Relaxed crystal structures

Ca3Pd2O7 (Cmc21), relaxed in r2SCAN:
{"group": "Cmc2_1", "cell": {"a": 19.585, "b": 5.318, "c": 5.595}, "sites": [["Ca", "4a", 0, 0.2296, 0], ["Ca", "8b", 0.1892, 0.2464, 0.1362], ["Pd", "8b", 0.0986, 0.2515, 0.5682], ["O", "4a", 0, 0.3599, 0.6078], ["O", "8b", 0.0779, 0.0592, 0.2651], ["O", "8b", 0.1218, 0.4451, 0.8664], ["O", "8b", 0.1988, 0.1779, 0.5497]]}

Ca3Ni2O7 (Cmc21), relaxed in r2SCAN+U:
{"group": "Cmc2_1", "cell": {"a": 19.141, "b": 5.238, "c": 5.245}, "sites": [["Ca", "4a", 0, 0.2416, 0], ["Ca", "8b", 0.1855, 0.2438, 0.0815], ["Ni", "8b", 0.0975, 0.2494, 0.5448], ["O", "4a", 0, 0.3225, 0.5506], ["O", "8b", 0.0833, 0.0399, 0.2548], ["O", "8b", 0.1113, 0.4628, 0.8301], ["O", "8b", 0.1953, 0.2061, 0.5437]]}
